Relaxed structures from a DFT study of an adlayer of atomic F on Al-terminated γ-TiAl(110)

They can include metastable forms and reference structures, such as a clean host or a free molecule. Learned potentials proposed many of the starting structures, and made any amorphous part.

A slab (Al48FTi36), relaxed in rev-vdW-DF2 with the first 48 atoms held:
85
Lattice="12.1905 0 0 -4.0635 11.2331 0 0 0 25" pbc="T T F"
Al 0 1.404 6
Al 4.064 1.404 6
Al 8.127 1.404 6
Al 0 4.212 6
Al 4.064 4.212 6
Al 8.127 4.212 6
Al 0 7.021 6
Al 4.064 7.021 6
Al 8.127 7.021 6
Al 0 9.829 6
Al 4.064 9.829 6
Al 8.127 9.829 6
Ti 2.032 0 7.404
Ti 6.095 0 7.404
Ti 10.159 0 7.404
Ti 2.032 2.808 7.404
Ti 6.095 2.808 7.404
Ti 10.159 2.808 7.404
Ti -2.032 5.617 7.404
Ti 2.032 5.617 7.404
Ti 6.095 5.617 7.404
Ti -2.032 8.425 7.404
Ti 2.032 8.425 7.404
Ti 6.095 8.425 7.404
Al 0 1.404 8.808
Al 4.064 1.404 8.808
Al 8.127 1.404 8.808
Al 0 4.212 8.808
Al 4.064 4.212 8.808
Al 8.127 4.212 8.808
Al 0 7.021 8.808
Al 4.064 7.021 8.808
Al 8.127 7.021 8.808
Al 0 9.829 8.808
Al 4.064 9.829 8.808
Al 8.127 9.829 8.808
Ti 2.032 0 10.212
Ti 6.095 0 10.212
Ti 10.159 0 10.212
Ti 2.032 2.808 10.212
Ti 6.095 2.808 10.212
Ti 10.159 2.808 10.212
Ti -2.032 5.617 10.212
Ti 2.032 5.617 10.212
Ti 6.095 5.617 10.212
Ti -2.032 8.425 10.212
Ti 2.032 8.425 10.212
Ti 6.095 8.425 10.212
Al -0.001 1.398 11.638
Al 4.073 1.411 11.624
Al 8.118 1.412 11.625
Al 0 4.205 11.644
Al 4.064 4.213 11.635
Al 8.126 4.216 11.637
Al 0.001 7.017 11.637
Al 4.063 7.02 11.635
Al 8.127 7.029 11.644
Al 0.009 9.821 11.625
Al 4.054 9.822 11.624
Al 8.129 9.835 11.638
Ti 2.092 0 12.972
Ti 10.099 0 12.972
Ti 6.095 2.811 13.048
Ti -2.032 5.617 13.047
Ti 2.036 5.62 13.05
Ti 6.091 5.613 13.05
Ti 2.032 8.422 13.048
Ti 6.095 0 13.054
Ti 2.03 2.808 13.052
Ti 10.16 2.811 13.055
Ti -2.033 8.422 13.055
Ti 6.097 8.425 13.052
Al 4.051 1.404 14.366
Al 8.139 1.404 14.369
Al -0.001 1.452 14.412
Al -0.001 4.227 14.377
Al 4.065 4.213 14.369
Al 8.124 4.212 14.37
Al 0.003 7.021 14.37
Al 4.062 7.02 14.369
Al 8.129 7.006 14.377
Al -0.012 9.829 14.369
Al 4.076 9.829 14.366
Al 8.127 9.781 14.412
F 0 0 15.625

A slab (Al48FTi36), relaxed in rev-vdW-DF2 with the first 48 atoms held:
85
Lattice="12.1905 0 0 -4.0635 11.2331 0 0 0 25" pbc="T T F"
Al 0 1.404 6
Al 4.064 1.404 6
Al 8.127 1.404 6
Al 0 4.212 6
Al 4.064 4.212 6
Al 8.127 4.212 6
Al 0 7.021 6
Al 4.064 7.021 6
Al 8.127 7.021 6
Al 0 9.829 6
Al 4.064 9.829 6
Al 8.127 9.829 6
Ti 2.032 0 7.404
Ti 6.095 0 7.404
Ti 10.159 0 7.404
Ti 2.032 2.808 7.404
Ti 6.095 2.808 7.404
Ti 10.159 2.808 7.404
Ti -2.032 5.617 7.404
Ti 2.032 5.617 7.404
Ti 6.095 5.617 7.404
Ti -2.032 8.425 7.404
Ti 2.032 8.425 7.404
Ti 6.095 8.425 7.404
Al 0 1.404 8.808
Al 4.064 1.404 8.808
Al 8.127 1.404 8.808
Al 0 4.212 8.808
Al 4.064 4.212 8.808
Al 8.127 4.212 8.808
Al 0 7.021 8.808
Al 4.064 7.021 8.808
Al 8.127 7.021 8.808
Al 0 9.829 8.808
Al 4.064 9.829 8.808
Al 8.127 9.829 8.808
Ti 2.032 0 10.212
Ti 6.095 0 10.212
Ti 10.159 0 10.212
Ti 2.032 2.808 10.212
Ti 6.095 2.808 10.212
Ti 10.159 2.808 10.212
Ti -2.032 5.617 10.212
Ti 2.032 5.617 10.212
Ti 6.095 5.617 10.212
Ti -2.032 8.425 10.212
Ti 2.032 8.425 10.212
Ti 6.095 8.425 10.212
Al 0.005 1.405 11.637
Al 4.052 1.386 11.614
Al 0.026 4.214 11.649
Al 4.042 4.213 11.611
Al 0.005 7.015 11.64
Al 4.063 7.039 11.615
Al 8.128 7.002 11.649
Al 0 9.81 11.63
Al 8.126 9.819 11.639
Al 4.08 9.858 11.631
Al 8.14 1.429 11.652
Al 8.127 4.212 11.67
Ti 6.085 0.015 13.037
Ti 2.04 2.776 13.035
Ti 5.998 2.798 13.012
Ti 6.006 5.625 13.009
Ti 2.049 5.651 13.039
Ti 6.083 8.442 13.044
Ti 2.08 8.462 13.012
Ti -2.015 11.18 13.014
Ti 10.178 0.06 13.073
Ti 10.199 2.846 13.126
Ti -2.009 5.583 13.125
Ti -2.042 8.354 13.072
Al 0.11 1.359 14.374
Al 4.034 1.372 14.357
Al 8.098 1.456 14.364
Al 4.031 4.212 14.358
Al 7.87 4.209 14.365
Al 8.077 6.977 14.37
Al 0.109 7.063 14.367
Al 4.055 7.051 14.359
Al 0.013 9.811 14.35
Al 8.136 9.806 14.363
Al 4.073 9.874 14.363
Al 0.406 4.215 14.556
F -1.43 4.22 14.794

A slab (Al48FTi36), relaxed in rev-vdW-DF2 with the first 48 atoms held:
85
Lattice="12.1905 0 0 -4.0635 11.2331 0 0 0 25" pbc="T T F"
Al 0 1.404 6
Al 4.064 1.404 6
Al 8.127 1.404 6
Al 0 4.212 6
Al 4.064 4.212 6
Al 8.127 4.212 6
Al 0 7.021 6
Al 4.064 7.021 6
Al 8.127 7.021 6
Al 0 9.829 6
Al 4.064 9.829 6
Al 8.127 9.829 6
Ti 2.032 0 7.404
Ti 6.095 0 7.404
Ti 10.159 0 7.404
Ti 2.032 2.808 7.404
Ti 6.095 2.808 7.404
Ti 10.159 2.808 7.404
Ti -2.032 5.617 7.404
Ti 2.032 5.617 7.404
Ti 6.095 5.617 7.404
Ti -2.032 8.425 7.404
Ti 2.032 8.425 7.404
Ti 6.095 8.425 7.404
Al 0 1.404 8.808
Al 4.064 1.404 8.808
Al 8.127 1.404 8.808
Al 0 4.212 8.808
Al 4.064 4.212 8.808
Al 8.127 4.212 8.808
Al 0 7.021 8.808
Al 4.064 7.021 8.808
Al 8.127 7.021 8.808
Al 0 9.829 8.808
Al 4.064 9.829 8.808
Al 8.127 9.829 8.808
Ti 2.032 0 10.212
Ti 6.095 0 10.212
Ti 10.159 0 10.212
Ti 2.032 2.808 10.212
Ti 6.095 2.808 10.212
Ti 10.159 2.808 10.212
Ti -2.032 5.617 10.212
Ti 2.032 5.617 10.212
Ti 6.095 5.617 10.212
Ti -2.032 8.425 10.212
Ti 2.032 8.425 10.212
Ti 6.095 8.425 10.212
Al 0 1.404 11.63
Al 4.054 1.404 11.647
Al 8.137 1.405 11.647
Al 0.002 4.225 11.623
Al 4.06 4.202 11.64
Al 8.129 4.203 11.64
Al 0.004 7.028 11.633
Al 4.064 7.021 11.633
Al 8.123 7.013 11.633
Al -0.002 9.839 11.64
Al 4.067 9.839 11.64
Al 8.125 9.816 11.623
Ti -2.033 5.62 13.037
Ti 2.041 5.623 13.037
Ti 6.087 5.599 13.049
Ti -2.03 8.422 13.037
Ti 2.04 8.442 13.049
Ti 6.086 8.418 13.037
Ti 6.096 0.014 13.075
Ti 1.983 2.81 13.05
Ti 6.095 2.795 13.075
Ti 10.209 2.811 13.051
Ti -2.081 11.23 13.05
Ti 6.144 11.232 13.051
Al 4.002 1.403 14.384
Al 8.189 1.406 14.384
Al 4.044 4.2 14.37
Al 8.145 4.204 14.368
Al 0.004 4.258 14.353
Al 0.005 7.033 14.359
Al 4.063 7.021 14.368
Al 8.123 7.009 14.359
Al -0.017 9.838 14.368
Al 4.084 9.841 14.37
Al 8.124 9.784 14.353
Al -0.001 1.404 14.678
F 0.005 1.405 16.371

A slab (Al48F6Ti36), relaxed in rev-vdW-DF2 with the first 48 atoms held:
90
Lattice="12.1905 0 0 -4.0635 11.2331 0 0 0 25" pbc="T T F"
Al 0 1.404 6
Al 4.064 1.404 6
Al 8.127 1.404 6
Al 0 4.212 6
Al 4.064 4.212 6
Al 8.127 4.212 6
Al 0 7.021 6
Al 4.064 7.021 6
Al 8.127 7.021 6
Al 0 9.829 6
Al 4.064 9.829 6
Al 8.127 9.829 6
Ti 2.032 0 7.404
Ti 6.095 0 7.404
Ti 10.159 0 7.404
Ti 2.032 2.808 7.404
Ti 6.095 2.808 7.404
Ti 10.159 2.808 7.404
Ti -2.032 5.617 7.404
Ti 2.032 5.617 7.404
Ti 6.095 5.617 7.404
Ti -2.032 8.425 7.404
Ti 2.032 8.425 7.404
Ti 6.095 8.425 7.404
Al 0 1.404 8.808
Al 4.064 1.404 8.808
Al 8.127 1.404 8.808
Al 0 4.212 8.808
Al 4.064 4.212 8.808
Al 8.127 4.212 8.808
Al 0 7.021 8.808
Al 4.064 7.021 8.808
Al 8.127 7.021 8.808
Al 0 9.829 8.808
Al 4.064 9.829 8.808
Al 8.127 9.829 8.808
Ti 2.032 0 10.212
Ti 6.095 0 10.212
Ti 10.159 0 10.212
Ti 2.032 2.808 10.212
Ti 6.095 2.808 10.212
Ti 10.159 2.808 10.212
Ti -2.032 5.617 10.212
Ti 2.032 5.617 10.212
Ti 6.095 5.617 10.212
Ti -2.032 8.425 10.212
Ti 2.032 8.425 10.212
Ti 6.095 8.425 10.212
Al 4.084 1.402 11.604
Al 8.104 1.387 11.572
Al 4.083 4.201 11.601
Al 8.109 4.234 11.573
Al 4.065 6.995 11.635
Al 8.129 7.062 11.612
Al 4.055 9.794 11.613
Al 0.014 1.433 11.679
Al 0.009 4.189 11.681
Al -0.002 7.002 11.673
Al 0.004 9.822 11.653
Al 8.135 9.868 11.652
Ti 6.144 5.623 12.945
Ti 2.072 11.21 12.947
Ti 10.048 0.011 13.033
Ti 2.139 2.801 13.038
Ti 6.133 2.8 12.963
Ti 9.967 2.817 12.963
Ti 10.035 5.642 13.049
Ti 6.091 8.455 13.022
Ti 2.054 0.04 13.069
Ti 2.051 5.55 13.069
Ti 2.072 8.347 13.07
Ti -2.04 8.464 13.093
Al -0.272 1.366 14.364
Al 8.066 1.395 14.353
Al 8.065 4.226 14.354
Al -0.277 4.263 14.37
Al 0.009 6.963 14.381
Al 4.165 7.075 14.435
Al 8.066 7.062 14.36
Al 0.104 9.721 14.448
Al 4.025 9.823 14.363
Al 8.115 9.886 14.366
F 2.758 1.459 14.621
F 2.756 4.133 14.621
Al 4.608 1.347 14.819
Al 4.609 4.25 14.819
F 0.285 2.812 15.457
F 0.289 11.086 15.84
F 4.35 5.736 15.851
F 4.548 2.797 15.999

A slab (Al48F6Ti36), relaxed in rev-vdW-DF2 with the first 48 atoms held:
90
Lattice="12.1905 0 0 -4.0635 11.2331 0 0 0 25" pbc="T T F"
Al 0 1.404 6
Al 4.064 1.404 6
Al 8.127 1.404 6
Al 0 4.212 6
Al 4.064 4.212 6
Al 8.127 4.212 6
Al 0 7.021 6
Al 4.064 7.021 6
Al 8.127 7.021 6
Al 0 9.829 6
Al 4.064 9.829 6
Al 8.127 9.829 6
Ti 2.032 0 7.404
Ti 6.095 0 7.404
Ti 10.159 0 7.404
Ti 2.032 2.808 7.404
Ti 6.095 2.808 7.404
Ti 10.159 2.808 7.404
Ti -2.032 5.617 7.404
Ti 2.032 5.617 7.404
Ti 6.095 5.617 7.404
Ti -2.032 8.425 7.404
Ti 2.032 8.425 7.404
Ti 6.095 8.425 7.404
Al 0 1.404 8.808
Al 4.064 1.404 8.808
Al 8.127 1.404 8.808
Al 0 4.212 8.808
Al 4.064 4.212 8.808
Al 8.127 4.212 8.808
Al 0 7.021 8.808
Al 4.064 7.021 8.808
Al 8.127 7.021 8.808
Al 0 9.829 8.808
Al 4.064 9.829 8.808
Al 8.127 9.829 8.808
Ti 2.032 0 10.212
Ti 6.095 0 10.212
Ti 10.159 0 10.212
Ti 2.032 2.808 10.212
Ti 6.095 2.808 10.212
Ti 10.159 2.808 10.212
Ti -2.032 5.617 10.212
Ti 2.032 5.617 10.212
Ti 6.095 5.617 10.212
Ti -2.032 8.425 10.212
Ti 2.032 8.425 10.212
Ti 6.095 8.425 10.212
Al 4.082 1.413 11.627
Al 8.116 1.385 11.571
Al 4.082 4.19 11.623
Al 8.123 4.23 11.573
Al 4.07 6.981 11.63
Al 8.134 7.059 11.602
Al 0.004 9.838 11.648
Al 4.062 9.789 11.605
Al 8.133 9.868 11.638
Al -0.007 1.42 11.664
Al -0.013 4.204 11.667
Al -0.003 7.01 11.661
Ti 6.167 5.625 12.944
Ti 2.077 11.215 12.943
Ti 10.063 0.004 13.018
Ti 6.171 2.808 12.954
Ti 9.987 2.804 12.994
Ti 10.067 5.633 13.027
Ti 2.086 8.336 12.993
Ti 6.107 8.449 13.036
Ti -2.06 8.478 13.019
Ti 2.049 0.069 13.088
Ti 2.026 2.803 13.146
Ti 2.018 5.531 13.074
Al -0.221 1.44 14.334
Al -0.224 4.162 14.344
Al 8.074 1.383 14.352
Al 8.082 4.236 14.354
Al -0.008 6.899 14.424
Al 4.147 7.077 14.436
Al 8.114 7.066 14.358
Al 4.012 9.81 14.354
Al 8.127 9.903 14.358
Al 0.132 9.742 14.541
F 2.84 1.462 14.647
F 2.844 4.141 14.634
Al 4.669 1.362 14.829
Al 4.67 4.271 14.835
F 0.047 8.3 15.725
F 4.393 5.763 15.857
F 0.343 11.096 15.867
F 4.635 2.811 16.006

A slab (Al48F6Ti36), relaxed in rev-vdW-DF2 with the first 48 atoms held:
90
Lattice="12.1905 0 0 -4.0635 11.2331 0 0 0 25" pbc="T T F"
Al 0 1.404 6
Al 4.064 1.404 6
Al 8.127 1.404 6
Al 0 4.212 6
Al 4.064 4.212 6
Al 8.127 4.212 6
Al 0 7.021 6
Al 4.064 7.021 6
Al 8.127 7.021 6
Al 0 9.829 6
Al 4.064 9.829 6
Al 8.127 9.829 6
Ti 2.032 0 7.404
Ti 6.095 0 7.404
Ti 10.159 0 7.404
Ti 2.032 2.808 7.404
Ti 6.095 2.808 7.404
Ti 10.159 2.808 7.404
Ti -2.032 5.617 7.404
Ti 2.032 5.617 7.404
Ti 6.095 5.617 7.404
Ti -2.032 8.425 7.404
Ti 2.032 8.425 7.404
Ti 6.095 8.425 7.404
Al 0 1.404 8.808
Al 4.064 1.404 8.808
Al 8.127 1.404 8.808
Al 0 4.212 8.808
Al 4.064 4.212 8.808
Al 8.127 4.212 8.808
Al 0 7.021 8.808
Al 4.064 7.021 8.808
Al 8.127 7.021 8.808
Al 0 9.829 8.808
Al 4.064 9.829 8.808
Al 8.127 9.829 8.808
Ti 2.032 0 10.212
Ti 6.095 0 10.212
Ti 10.159 0 10.212
Ti 2.032 2.808 10.212
Ti 6.095 2.808 10.212
Ti 10.159 2.808 10.212
Ti -2.032 5.617 10.212
Ti 2.032 5.617 10.212
Ti 6.095 5.617 10.212
Ti -2.032 8.425 10.212
Ti 2.032 8.425 10.212
Ti 6.095 8.425 10.212
Al 4.071 1.391 11.634
Al 8.128 1.388 11.614
Al 0.005 1.458 11.594
Al 8.109 4.186 11.628
Al 4.091 7.026 11.643
Al 8.099 7.003 11.589
Al 4.079 9.812 11.594
Al 8.118 9.846 11.554
Al 4.072 4.208 11.66
Al 0.015 4.253 11.658
Al 0 7.039 11.678
Al 0.016 9.815 11.674
Ti 1.96 0.021 12.885
Ti 10.193 0.028 12.877
Ti 6.161 8.467 12.935
Ti 6.116 2.727 13.048
Ti 10.184 2.852 13.041
Ti 10.048 5.626 13.014
Ti -2.239 8.428 13.022
Ti 2.088 11.161 12.993
Ti 2.031 2.87 13.099
Ti 6.091 5.599 13.052
Ti 2.084 5.684 13.12
Ti 2.083 8.4 13.133
Al -0.22 7.046 14.335
Al 4.043 1.389 14.39
Al -0.016 1.465 14.423
Al 8.232 1.472 14.429
Al 4.172 4.165 14.397
Al 8.1 4.201 14.36
Al -0.027 4.308 14.368
Al 8.055 7.015 14.367
Al -0.318 9.719 14.388
Al 8.087 9.853 14.411
F 2.765 9.812 14.622
Al 4.613 6.983 14.723
F 2.775 7.098 14.745
Al 4.628 9.889 14.784
F 0.087 11.095 15.575
F 12.173 0.027 15.681
F 8.45 0.148 15.821
F 4.602 8.45 15.948

A slab (Al48F9Ti36), relaxed in rev-vdW-DF2 with the first 48 atoms held:
93
Lattice="12.1905 0 0 -4.0635 11.2331 0 0 0 25" pbc="T T F"
Al 0 1.404 6
Al 4.064 1.404 6
Al 8.127 1.404 6
Al 0 4.212 6
Al 4.064 4.212 6
Al 8.127 4.212 6
Al 0 7.021 6
Al 4.064 7.021 6
Al 8.127 7.021 6
Al 0 9.829 6
Al 4.064 9.829 6
Al 8.127 9.829 6
Ti 2.032 0 7.404
Ti 6.095 0 7.404
Ti 10.159 0 7.404
Ti 2.032 2.808 7.404
Ti 6.095 2.808 7.404
Ti 10.159 2.808 7.404
Ti -2.032 5.617 7.404
Ti 2.032 5.617 7.404
Ti 6.095 5.617 7.404
Ti -2.032 8.425 7.404
Ti 2.032 8.425 7.404
Ti 6.095 8.425 7.404
Al 0 1.404 8.808
Al 4.064 1.404 8.808
Al 8.127 1.404 8.808
Al 0 4.212 8.808
Al 4.064 4.212 8.808
Al 8.127 4.212 8.808
Al 0 7.021 8.808
Al 4.064 7.021 8.808
Al 8.127 7.021 8.808
Al 0 9.829 8.808
Al 4.064 9.829 8.808
Al 8.127 9.829 8.808
Ti 2.032 0 10.212
Ti 6.095 0 10.212
Ti 10.159 0 10.212
Ti 2.032 2.808 10.212
Ti 6.095 2.808 10.212
Ti 10.159 2.808 10.212
Ti -2.032 5.617 10.212
Ti 2.032 5.617 10.212
Ti 6.095 5.617 10.212
Ti -2.032 8.425 10.212
Ti 2.032 8.425 10.212
Ti 6.095 8.425 10.212
Al -0.018 1.449 11.585
Al 8.137 1.38 11.575
Al 8.126 4.194 11.586
Al 4.079 7.01 11.628
Al 8.115 7.023 11.576
Al 4.089 9.78 11.584
Al 8.107 9.85 11.559
Al 4.065 1.38 11.7
Al 0 4.235 11.661
Al 4.076 4.203 11.669
Al -0.006 7.04 11.69
Al 0.006 9.835 11.686
Ti 10.17 0.003 12.896
Ti 10.114 2.819 12.946
Ti 6.165 5.595 12.937
Ti 1.882 0.026 12.958
Ti 10.049 5.644 13.006
Ti 6.143 8.421 12.95
Ti -2.249 8.478 13.037
Ti 2.195 11.133 12.989
Ti 6.228 2.732 13.051
Ti 2.048 2.852 13.062
Ti 2.033 5.633 13.106
Ti 2.064 8.399 13.144
Al 8.139 4.21 14.349
Al 4.396 1.387 14.417
Al 8.259 1.437 14.447
Al 4.194 4.1 14.44
Al -0.109 4.338 14.433
Al 8.054 7.002 14.362
Al -0.233 7.072 14.351
Al -0.26 9.751 14.363
Al 8.007 9.811 14.449
F 1.421 1.414 14.567
F 2.796 9.761 14.648
F 2.841 7.049 14.655
Al -0.448 1.412 14.752
Al 4.67 6.959 14.835
Al 4.643 9.884 14.817
F -0.081 11.22 15.581
F -0.266 2.923 15.777
F 4.451 5.452 15.842
F 7.868 11.178 15.846
F 8.446 0.13 15.883
F 4.61 8.422 15.995

A slab (Al48F9Ti36), relaxed in rev-vdW-DF2 with the first 48 atoms held:
93
Lattice="12.1905 0 0 -4.0635 11.2331 0 0 0 25" pbc="T T F"
Al 0 1.404 6
Al 4.064 1.404 6
Al 8.127 1.404 6
Al 0 4.212 6
Al 4.064 4.212 6
Al 8.127 4.212 6
Al 0 7.021 6
Al 4.064 7.021 6
Al 8.127 7.021 6
Al 0 9.829 6
Al 4.064 9.829 6
Al 8.127 9.829 6
Ti 2.032 0 7.404
Ti 6.095 0 7.404
Ti 10.159 0 7.404
Ti 2.032 2.808 7.404
Ti 6.095 2.808 7.404
Ti 10.159 2.808 7.404
Ti -2.032 5.617 7.404
Ti 2.032 5.617 7.404
Ti 6.095 5.617 7.404
Ti -2.032 8.425 7.404
Ti 2.032 8.425 7.404
Ti 6.095 8.425 7.404
Al 0 1.404 8.808
Al 4.064 1.404 8.808
Al 8.127 1.404 8.808
Al 0 4.212 8.808
Al 4.064 4.212 8.808
Al 8.127 4.212 8.808
Al 0 7.021 8.808
Al 4.064 7.021 8.808
Al 8.127 7.021 8.808
Al 0 9.829 8.808
Al 4.064 9.829 8.808
Al 8.127 9.829 8.808
Ti 2.032 0 10.212
Ti 6.095 0 10.212
Ti 10.159 0 10.212
Ti 2.032 2.808 10.212
Ti 6.095 2.808 10.212
Ti 10.159 2.808 10.212
Ti -2.032 5.617 10.212
Ti 2.032 5.617 10.212
Ti 6.095 5.617 10.212
Ti -2.032 8.425 10.212
Ti 2.032 8.425 10.212
Ti 6.095 8.425 10.212
Al 4.085 1.417 11.621
Al 8.124 1.397 11.586
Al -0.014 4.211 11.623
Al 8.125 4.229 11.595
Al 0.004 7.005 11.647
Al 4.069 6.99 11.634
Al 8.124 7.039 11.622
Al 0.011 9.832 11.641
Al 4.052 9.8 11.606
Al 8.128 9.849 11.627
Al -0.006 1.403 11.658
Al 4.069 4.195 11.666
Ti 2.008 2.799 12.92
Ti 2.075 0.031 12.965
Ti 6.13 0.01 12.995
Ti 6.201 2.811 12.978
Ti 10.105 2.812 13.013
Ti 2.029 5.552 13.016
Ti 10.128 5.608 12.992
Ti 2.055 8.358 13.015
Ti 6.106 8.428 13.046
Ti -2.058 8.458 13.011
Ti 6.014 11.213 12.975
Ti 6.102 5.602 13.051
Al 8.157 7.032 14.35
Al 4.024 9.793 14.344
Al 8.114 1.386 14.361
Al 8.156 4.223 14.353
Al 4.074 6.982 14.372
Al 8.14 9.832 14.41
Al -0.095 7.022 14.533
Al 0.062 9.794 14.536
F 2.517 1.503 14.553
F 1.554 4.093 14.571
Al 4.399 1.411 14.691
Al -0.335 4.137 14.737
Al 11.373 1.32 14.912
Al 5.314 4.502 15.35
F 4.402 2.885 15.751
F -0.138 5.611 15.813
F 0.026 8.404 15.796
F 0.113 11.209 15.814
F 8.102 11.216 15.842
F -0.22 2.717 15.974
F 5.711 4.858 16.941

A slab (Al48F9Ti36), relaxed in rev-vdW-DF2 with the first 48 atoms held:
93
Lattice="12.1905 0 0 -4.0635 11.2331 0 0 0 25" pbc="T T F"
Al 0 1.404 6
Al 4.064 1.404 6
Al 8.127 1.404 6
Al 0 4.212 6
Al 4.064 4.212 6
Al 8.127 4.212 6
Al 0 7.021 6
Al 4.064 7.021 6
Al 8.127 7.021 6
Al 0 9.829 6
Al 4.064 9.829 6
Al 8.127 9.829 6
Ti 2.032 0 7.404
Ti 6.095 0 7.404
Ti 10.159 0 7.404
Ti 2.032 2.808 7.404
Ti 6.095 2.808 7.404
Ti 10.159 2.808 7.404
Ti -2.032 5.617 7.404
Ti 2.032 5.617 7.404
Ti 6.095 5.617 7.404
Ti -2.032 8.425 7.404
Ti 2.032 8.425 7.404
Ti 6.095 8.425 7.404
Al 0 1.404 8.808
Al 4.064 1.404 8.808
Al 8.127 1.404 8.808
Al 0 4.212 8.808
Al 4.064 4.212 8.808
Al 8.127 4.212 8.808
Al 0 7.021 8.808
Al 4.064 7.021 8.808
Al 8.127 7.021 8.808
Al 0 9.829 8.808
Al 4.064 9.829 8.808
Al 8.127 9.829 8.808
Ti 2.032 0 10.212
Ti 6.095 0 10.212
Ti 10.159 0 10.212
Ti 2.032 2.808 10.212
Ti 6.095 2.808 10.212
Ti 10.159 2.808 10.212
Ti -2.032 5.617 10.212
Ti 2.032 5.617 10.212
Ti 6.095 5.617 10.212
Ti -2.032 8.425 10.212
Ti 2.032 8.425 10.212
Ti 6.095 8.425 10.212
Al -0.015 1.439 11.593
Al 8.135 1.375 11.588
Al 0 4.222 11.642
Al 8.133 4.186 11.576
Al 4.071 7.005 11.628
Al 8.125 7.034 11.569
Al 4.083 9.775 11.6
Al 8.113 9.855 11.577
Al 4.073 1.397 11.696
Al 4.063 4.209 11.67
Al -0.006 7.048 11.665
Al 0 9.841 11.682
Ti 10.107 2.812 12.928
Ti 6.168 5.577 12.879
Ti 10.116 5.652 12.917
Ti 6.1 11.226 12.889
Ti 6.158 8.395 12.957
Ti -2.236 8.504 13.038
Ti 1.903 0.062 13.057
Ti 6.264 2.727 13.065
Ti 2.011 2.841 13.086
Ti 1.949 5.625 13.109
Ti 2.036 8.408 13.14
Ti 2.185 11.126 13.067
Al 4.295 1.309 14.35
Al -0.207 9.854 14.332
Al 4.219 4.049 14.42
Al 8.169 4.212 14.415
Al 8.079 7.01 14.424
Al -0.278 7.108 14.35
Al 8.29 1.427 14.454
Al -0.166 4.334 14.453
Al 7.986 9.814 14.455
F 1.315 1.464 14.605
F 2.83 7.022 14.62
F 2.83 9.725 14.656
Al 11.66 1.425 14.79
Al 4.667 6.955 14.804
Al 4.666 9.855 14.828
F 8.131 5.625 15.714
F -0.364 2.94 15.814
F 4.448 5.422 15.777
F 8.494 0.099 15.892
F 7.793 11.181 15.863
F 4.607 8.383 16

A slab (Al48F9Ti36), relaxed in rev-vdW-DF2 with the first 48 atoms held:
93
Lattice="12.1905 0 0 -4.0635 11.2331 0 0 0 25" pbc="T T F"
Al 0 1.404 6
Al 4.064 1.404 6
Al 8.127 1.404 6
Al 0 4.212 6
Al 4.064 4.212 6
Al 8.127 4.212 6
Al 0 7.021 6
Al 4.064 7.021 6
Al 8.127 7.021 6
Al 0 9.829 6
Al 4.064 9.829 6
Al 8.127 9.829 6
Ti 2.032 0 7.404
Ti 6.095 0 7.404
Ti 10.159 0 7.404
Ti 2.032 2.808 7.404
Ti 6.095 2.808 7.404
Ti 10.159 2.808 7.404
Ti -2.032 5.617 7.404
Ti 2.032 5.617 7.404
Ti 6.095 5.617 7.404
Ti -2.032 8.425 7.404
Ti 2.032 8.425 7.404
Ti 6.095 8.425 7.404
Al 0 1.404 8.808
Al 4.064 1.404 8.808
Al 8.127 1.404 8.808
Al 0 4.212 8.808
Al 4.064 4.212 8.808
Al 8.127 4.212 8.808
Al 0 7.021 8.808
Al 4.064 7.021 8.808
Al 8.127 7.021 8.808
Al 0 9.829 8.808
Al 4.064 9.829 8.808
Al 8.127 9.829 8.808
Ti 2.032 0 10.212
Ti 6.095 0 10.212
Ti 10.159 0 10.212
Ti 2.032 2.808 10.212
Ti 6.095 2.808 10.212
Ti 10.159 2.808 10.212
Ti -2.032 5.617 10.212
Ti 2.032 5.617 10.212
Ti 6.095 5.617 10.212
Ti -2.032 8.425 10.212
Ti 2.032 8.425 10.212
Ti 6.095 8.425 10.212
Al 4.082 1.411 11.62
Al 8.122 1.398 11.593
Al -0.019 4.206 11.62
Al 8.132 4.219 11.593
Al -0.008 7.015 11.634
Al 4.063 6.997 11.63
Al 8.137 7.053 11.613
Al 0.008 9.835 11.634
Al 4.053 9.797 11.612
Al 8.128 9.852 11.63
Al -0.003 1.405 11.666
Al 4.066 4.211 11.666
Ti 2.031 2.808 12.929
Ti 2.083 0.037 12.971
Ti 6.135 0.004 12.995
Ti 6.144 2.808 13.011
Ti 10.112 2.809 13.011
Ti 1.982 5.58 12.971
Ti 6.173 5.638 12.987
Ti 10.119 5.613 12.994
Ti 2.045 8.375 13.012
Ti -2.045 8.475 13.013
Ti 6.016 11.211 12.986
Ti 6.095 8.425 13.076
Al 8.114 1.393 14.352
Al 8.141 4.224 14.352
Al 4.043 7.007 14.41
Al 8.173 7.048 14.36
Al 4.018 9.802 14.361
Al 8.147 9.843 14.41
Al -0.066 7.035 14.54
Al 0.065 9.815 14.54
F 2.495 1.495 14.568
F 1.569 4.122 14.568
Al 4.389 1.46 14.726
Al -0.326 4.155 14.726
Al 11.406 1.331 14.898
Al 4.848 4.288 14.899
F 12.18 0.001 15.85
F -0.131 5.623 15.818
F 0.001 8.424 15.805
F 0.131 11.227 15.82
F 4.071 5.616 15.851
F -0.202 2.735 15.964
F 4.267 2.883 15.962
